Relaxed structures from a DFT study of AlCl3I adsorbed on Al-terminated Al3Ta(110)

They can include metastable forms and reference structures, such as a clean host or a free molecule. Learned potentials proposed many of the starting structures, and made any amorphous part.

A slab (Al67Cl3ITa18), relaxed in rev-vdW-DF2 with the first 48 atoms held:
89
Lattice="10.8783 0 0 -2.7196 12.8247 0 0 0 27.5" pbc="T T F"
Al 1.36 2.138 6
Al 4.079 2.138 6
Al 6.799 2.138 6
Al 9.518 2.138 6
Al -1.36 6.412 6
Al 1.36 6.412 6
Al 4.079 6.412 6
Al 6.799 6.412 6
Al -1.36 10.687 6
Al 1.36 10.687 6
Al 4.079 10.687 6
Al 6.799 10.687 6
Al 0 0 7.36
Ta 2.72 0 7.36
Al 5.439 0 7.36
Ta 8.159 0 7.36
Ta 0 4.275 7.36
Al 2.72 4.275 7.36
Ta 5.439 4.275 7.36
Al 8.159 4.275 7.36
Al 0 8.55 7.36
Ta 2.72 8.55 7.36
Al 5.439 8.55 7.36
Ta 8.159 8.55 7.36
Al 1.36 2.138 8.72
Al 4.079 2.138 8.72
Al 6.799 2.138 8.72
Al 9.518 2.138 8.72
Al -1.36 6.412 8.72
Al 1.36 6.412 8.72
Al 4.079 6.412 8.72
Al 6.799 6.412 8.72
Al -1.36 10.687 8.72
Al 1.36 10.687 8.72
Al 4.079 10.687 8.72
Al 6.799 10.687 8.72
Ta 0 0 10.079
Al 2.72 0 10.079
Ta 5.439 0 10.079
Al 8.159 0 10.079
Al 0 4.275 10.079
Ta 2.72 4.275 10.079
Al 5.439 4.275 10.079
Ta 8.159 4.275 10.079
Ta 0 8.55 10.079
Al 2.72 8.55 10.079
Ta 5.439 8.55 10.079
Al 8.159 8.55 10.079
Al 1.362 2.134 11.425
Al 4.077 2.134 11.427
Al 6.798 2.138 11.394
Al 9.519 2.138 11.396
Al -1.359 6.416 11.414
Al 1.362 6.41 11.411
Al 4.077 6.41 11.41
Al 6.798 6.415 11.415
Al -1.36 10.69 11.417
Al 1.36 10.688 11.417
Al 4.078 10.683 11.416
Al 6.8 10.685 11.413
Ta 2.72 0.012 12.788
Ta 8.158 -0.001 12.785
Ta -0.005 4.268 12.773
Ta 5.443 4.267 12.772
Ta 2.719 8.529 12.796
Ta 8.159 8.553 12.792
Al 0.003 0.018 13.014
Al 5.435 0.011 13.018
Al 2.719 4.243 13.023
Al 8.158 4.29 12.98
Al -0.001 8.545 13.012
Al 5.439 8.542 13.01
Al 6.811 2.155 14.011
Al 9.504 2.156 14.012
Al 1.349 2.133 14.139
Al 4.09 2.132 14.139
Al 1.351 6.386 14.065
Al 4.086 6.386 14.065
Al 6.8 6.398 14.055
Al 9.518 6.398 14.055
Al -1.353 10.698 14.055
Al 1.36 10.689 14.058
Al 4.073 10.68 14.056
Al 6.798 10.688 14.052
Cl 0.996 2.105 16.685
Cl 4.438 2.11 16.69
I 2.714 5.602 17.065
Al 2.714 3.094 17.645
Cl 2.709 2.771 19.721

A slab (Al67Cl3ITa18), relaxed in rev-vdW-DF2 with the first 48 atoms held:
89
Lattice="10.8783 0 0 -2.7196 12.8247 0 0 0 27.5" pbc="T T F"
Al 1.36 2.138 6
Al 4.079 2.138 6
Al 6.799 2.138 6
Al 9.518 2.138 6
Al -1.36 6.412 6
Al 1.36 6.412 6
Al 4.079 6.412 6
Al 6.799 6.412 6
Al -1.36 10.687 6
Al 1.36 10.687 6
Al 4.079 10.687 6
Al 6.799 10.687 6
Al 0 0 7.36
Ta 2.72 0 7.36
Al 5.439 0 7.36
Ta 8.159 0 7.36
Ta 0 4.275 7.36
Al 2.72 4.275 7.36
Ta 5.439 4.275 7.36
Al 8.159 4.275 7.36
Al 0 8.55 7.36
Ta 2.72 8.55 7.36
Al 5.439 8.55 7.36
Ta 8.159 8.55 7.36
Al 1.36 2.138 8.72
Al 4.079 2.138 8.72
Al 6.799 2.138 8.72
Al 9.518 2.138 8.72
Al -1.36 6.412 8.72
Al 1.36 6.412 8.72
Al 4.079 6.412 8.72
Al 6.799 6.412 8.72
Al -1.36 10.687 8.72
Al 1.36 10.687 8.72
Al 4.079 10.687 8.72
Al 6.799 10.687 8.72
Ta 0 0 10.079
Al 2.72 0 10.079
Ta 5.439 0 10.079
Al 8.159 0 10.079
Al 0 4.275 10.079
Ta 2.72 4.275 10.079
Al 5.439 4.275 10.079
Ta 8.159 4.275 10.079
Ta 0 8.55 10.079
Al 2.72 8.55 10.079
Ta 5.439 8.55 10.079
Al 8.159 8.55 10.079
Al 1.356 2.141 11.413
Al 4.079 2.138 11.418
Al 6.801 2.136 11.416
Al 9.518 2.136 11.414
Al -1.359 6.408 11.41
Al 1.363 6.414 11.432
Al 4.082 6.417 11.398
Al 6.796 6.413 11.418
Al -1.358 10.69 11.39
Al 1.359 10.683 11.41
Al 4.078 10.684 11.427
Al 6.798 10.69 11.4
Ta 5.441 4.281 12.742
Ta -0.006 4.276 12.79
Ta 8.167 8.547 12.77
Ta 2.718 8.551 12.841
Ta -0.012 12.816 12.772
Ta 5.444 12.81 12.794
Al -0.004 0.02 12.986
Al 2.722 4.285 13.034
Al 8.15 4.273 13.011
Al -0.003 8.549 12.985
Al 5.455 8.536 12.96
Al 2.72 12.813 13.046
Al 9.514 6.412 14.036
Al -1.401 10.699 14.002
Al 6.821 10.691 14.025
Al 1.37 2.134 14.053
Al 4.086 2.145 14.054
Al 6.782 2.146 14.055
Al 9.511 2.135 14.052
Al 1.328 6.378 14.147
Al 4.114 6.383 14.075
Al 6.838 6.402 14.131
Al 4.129 10.689 14.133
Al 1.291 10.753 14.09
Al 2.525 8.688 15.524
Cl 0.989 10.213 16.412
Cl 4.21 9.884 16.503
I 5.535 6.363 16.554
Cl 1.685 6.879 16.613

A slab (Al67Cl3ITa18), relaxed in rev-vdW-DF2 with the first 48 atoms held:
89
Lattice="10.8783 0 0 -2.7196 12.8247 0 0 0 27.5" pbc="T T F"
Al 1.36 2.138 6
Al 4.079 2.138 6
Al 6.799 2.138 6
Al 9.518 2.138 6
Al -1.36 6.412 6
Al 1.36 6.412 6
Al 4.079 6.412 6
Al 6.799 6.412 6
Al -1.36 10.687 6
Al 1.36 10.687 6
Al 4.079 10.687 6
Al 6.799 10.687 6
Al 0 0 7.36
Ta 2.72 0 7.36
Al 5.439 0 7.36
Ta 8.159 0 7.36
Ta 0 4.275 7.36
Al 2.72 4.275 7.36
Ta 5.439 4.275 7.36
Al 8.159 4.275 7.36
Al 0 8.55 7.36
Ta 2.72 8.55 7.36
Al 5.439 8.55 7.36
Ta 8.159 8.55 7.36
Al 1.36 2.138 8.72
Al 4.079 2.138 8.72
Al 6.799 2.138 8.72
Al 9.518 2.138 8.72
Al -1.36 6.412 8.72
Al 1.36 6.412 8.72
Al 4.079 6.412 8.72
Al 6.799 6.412 8.72
Al -1.36 10.687 8.72
Al 1.36 10.687 8.72
Al 4.079 10.687 8.72
Al 6.799 10.687 8.72
Ta 0 0 10.079
Al 2.72 0 10.079
Ta 5.439 0 10.079
Al 8.159 0 10.079
Al 0 4.275 10.079
Ta 2.72 4.275 10.079
Al 5.439 4.275 10.079
Ta 8.159 4.275 10.079
Ta 0 8.55 10.079
Al 2.72 8.55 10.079
Ta 5.439 8.55 10.079
Al 8.159 8.55 10.079
Al 1.363 2.141 11.413
Al 4.077 2.141 11.412
Al 6.799 2.134 11.413
Al 9.519 2.134 11.415
Al -1.359 6.411 11.394
Al 1.362 6.416 11.432
Al 4.077 6.416 11.425
Al 6.799 6.411 11.393
Al -1.358 10.69 11.416
Al 1.359 10.686 11.416
Al 4.08 10.686 11.417
Al 6.798 10.69 11.414
Ta 2.719 0.013 12.798
Ta -0.003 4.285 12.776
Ta 5.443 4.285 12.773
Ta 2.718 8.542 12.78
Ta 8.16 8.549 12.785
Ta 5.44 12.823 12.792
Al 0 0.005 13.007
Al 5.44 0.003 13.008
Al 2.72 4.315 13.041
Al 8.159 4.257 12.982
Al 0.005 8.534 13.016
Al 5.435 8.535 13.002
Al 6.811 6.393 14.013
Al 9.505 6.394 14.012
Al 9.52 2.15 14.055
Al 1.357 2.161 14.057
Al 4.086 2.161 14.053
Al 6.796 2.151 14.056
Al 4.093 6.434 14.142
Al -1.356 10.69 14.055
Al 1.363 10.681 14.056
Al 4.074 10.675 14.056
Al 6.797 10.685 14.055
Al 1.354 6.423 14.159
Cl 0.955 6.534 16.653
Cl 2.66 3.427 16.95
I 4.676 6.753 17.002
Al 2.555 5.424 17.723
Cl 2.256 5.573 19.797

A slab (Al67Cl3ITa18), relaxed in rev-vdW-DF2 with the first 48 atoms held:
89
Lattice="10.8783 0 0 -2.7196 12.8247 0 0 0 27.5" pbc="T T F"
Al 1.36 2.138 6
Al 4.079 2.138 6
Al 6.799 2.138 6
Al 9.518 2.138 6
Al -1.36 6.412 6
Al 1.36 6.412 6
Al 4.079 6.412 6
Al 6.799 6.412 6
Al -1.36 10.687 6
Al 1.36 10.687 6
Al 4.079 10.687 6
Al 6.799 10.687 6
Al 0 0 7.36
Ta 2.72 0 7.36
Al 5.439 0 7.36
Ta 8.159 0 7.36
Ta 0 4.275 7.36
Al 2.72 4.275 7.36
Ta 5.439 4.275 7.36
Al 8.159 4.275 7.36
Al 0 8.55 7.36
Ta 2.72 8.55 7.36
Al 5.439 8.55 7.36
Ta 8.159 8.55 7.36
Al 1.36 2.138 8.72
Al 4.079 2.138 8.72
Al 6.799 2.138 8.72
Al 9.518 2.138 8.72
Al -1.36 6.412 8.72
Al 1.36 6.412 8.72
Al 4.079 6.412 8.72
Al 6.799 6.412 8.72
Al -1.36 10.687 8.72
Al 1.36 10.687 8.72
Al 4.079 10.687 8.72
Al 6.799 10.687 8.72
Ta 0 0 10.079
Al 2.72 0 10.079
Ta 5.439 0 10.079
Al 8.159 0 10.079
Al 0 4.275 10.079
Ta 2.72 4.275 10.079
Al 5.439 4.275 10.079
Ta 8.159 4.275 10.079
Ta 0 8.55 10.079
Al 2.72 8.55 10.079
Ta 5.439 8.55 10.079
Al 8.159 8.55 10.079
Al 1.358 2.141 11.425
Al 4.079 2.137 11.396
Al 6.799 2.137 11.394
Al 9.52 2.141 11.427
Al -1.36 6.412 11.417
Al 1.36 6.41 11.417
Al 4.079 6.415 11.413
Al 6.8 6.416 11.416
Al -1.362 10.69 11.411
Al 1.359 10.684 11.414
Al 4.08 10.684 11.415
Al 6.802 10.69 11.41
Ta 2.724 0.007 12.773
Ta 8.154 0.008 12.773
Ta 0 4.263 12.788
Ta 5.44 4.276 12.785
Ta 2.72 8.547 12.792
Ta 8.159 8.57 12.796
Al 0 0.032 13.023
Al 2.716 4.257 13.014
Al 8.162 4.264 13.018
Al 0 8.555 13.012
Al 5.439 8.557 13.009
Al 2.72 12.81 12.98
Al 4.093 2.119 14.012
Al 6.787 2.12 14.011
Al 1.37 2.142 14.14
Al 9.508 2.143 14.139
Al -1.36 6.41 14.058
Al 1.353 6.401 14.055
Al 4.08 6.411 14.053
Al 6.805 6.42 14.055
Al -1.352 10.714 14.066
Al 1.36 10.702 14.055
Al 4.078 10.702 14.055
Al 6.792 10.713 14.063
Cl 1.719 2.18 16.684
Cl 9.158 2.17 16.689
I 8.168 11.505 17.068
Al 0.003 1.188 17.646
Cl 0.007 1.515 19.721

A slab (Al67Cl3ITa18), relaxed in rev-vdW-DF2 with the first 48 atoms held:
89
Lattice="10.8783 0 0 -2.7196 12.8247 0 0 0 27.5" pbc="T T F"
Al 1.36 2.138 6
Al 4.079 2.138 6
Al 6.799 2.138 6
Al 9.518 2.138 6
Al -1.36 6.412 6
Al 1.36 6.412 6
Al 4.079 6.412 6
Al 6.799 6.412 6
Al -1.36 10.687 6
Al 1.36 10.687 6
Al 4.079 10.687 6
Al 6.799 10.687 6
Al 0 0 7.36
Ta 2.72 0 7.36
Al 5.439 0 7.36
Ta 8.159 0 7.36
Ta 0 4.275 7.36
Al 2.72 4.275 7.36
Ta 5.439 4.275 7.36
Al 8.159 4.275 7.36
Al 0 8.55 7.36
Ta 2.72 8.55 7.36
Al 5.439 8.55 7.36
Ta 8.159 8.55 7.36
Al 1.36 2.138 8.72
Al 4.079 2.138 8.72
Al 6.799 2.138 8.72
Al 9.518 2.138 8.72
Al -1.36 6.412 8.72
Al 1.36 6.412 8.72
Al 4.079 6.412 8.72
Al 6.799 6.412 8.72
Al -1.36 10.687 8.72
Al 1.36 10.687 8.72
Al 4.079 10.687 8.72
Al 6.799 10.687 8.72
Ta 0 0 10.079
Al 2.72 0 10.079
Ta 5.439 0 10.079
Al 8.159 0 10.079
Al 0 4.275 10.079
Ta 2.72 4.275 10.079
Al 5.439 4.275 10.079
Ta 8.159 4.275 10.079
Ta 0 8.55 10.079
Al 2.72 8.55 10.079
Ta 5.439 8.55 10.079
Al 8.159 8.55 10.079
Al 1.361 2.135 11.413
Al 4.079 2.14 11.417
Al 6.8 2.139 11.416
Al 9.517 2.134 11.415
Al -1.361 6.414 11.393
Al 1.36 6.414 11.395
Al 4.081 6.409 11.427
Al 6.797 6.409 11.428
Al -1.36 10.691 11.415
Al 1.36 10.691 11.413
Al 4.082 10.684 11.413
Al 6.796 10.684 11.412
Ta 2.719 0.002 12.792
Ta -0.001 4.275 12.784
Ta 5.44 4.287 12.782
Ta 2.715 8.541 12.775
Ta 8.163 8.54 12.775
Ta 5.439 12.812 12.798
Al 2.724 4.293 13.012
Al 8.154 4.289 13.014
Al 5.439 8.507 13.039
Al 0 8.567 12.981
Al -2.719 12.819 13.007
Al 2.719 12.822 13.01
Al -1.346 6.43 14.011
Al 1.345 6.431 14.012
Al 1.361 2.14 14.053
Al 6.795 2.145 14.056
Al 9.514 2.135 14.054
Al 4.085 2.15 14.055
Al -1.361 10.675 14.055
Al 1.362 10.675 14.055
Al 4.074 10.664 14.056
Al 6.802 10.665 14.055
Al 4.067 6.401 14.153
Al 6.811 6.399 14.151
Cl 3.728 6.303 16.641
Cl 7.148 6.296 16.641
Cl 5.445 9.396 16.956
Al 5.441 7.349 17.6
I 5.438 6.978 20.051
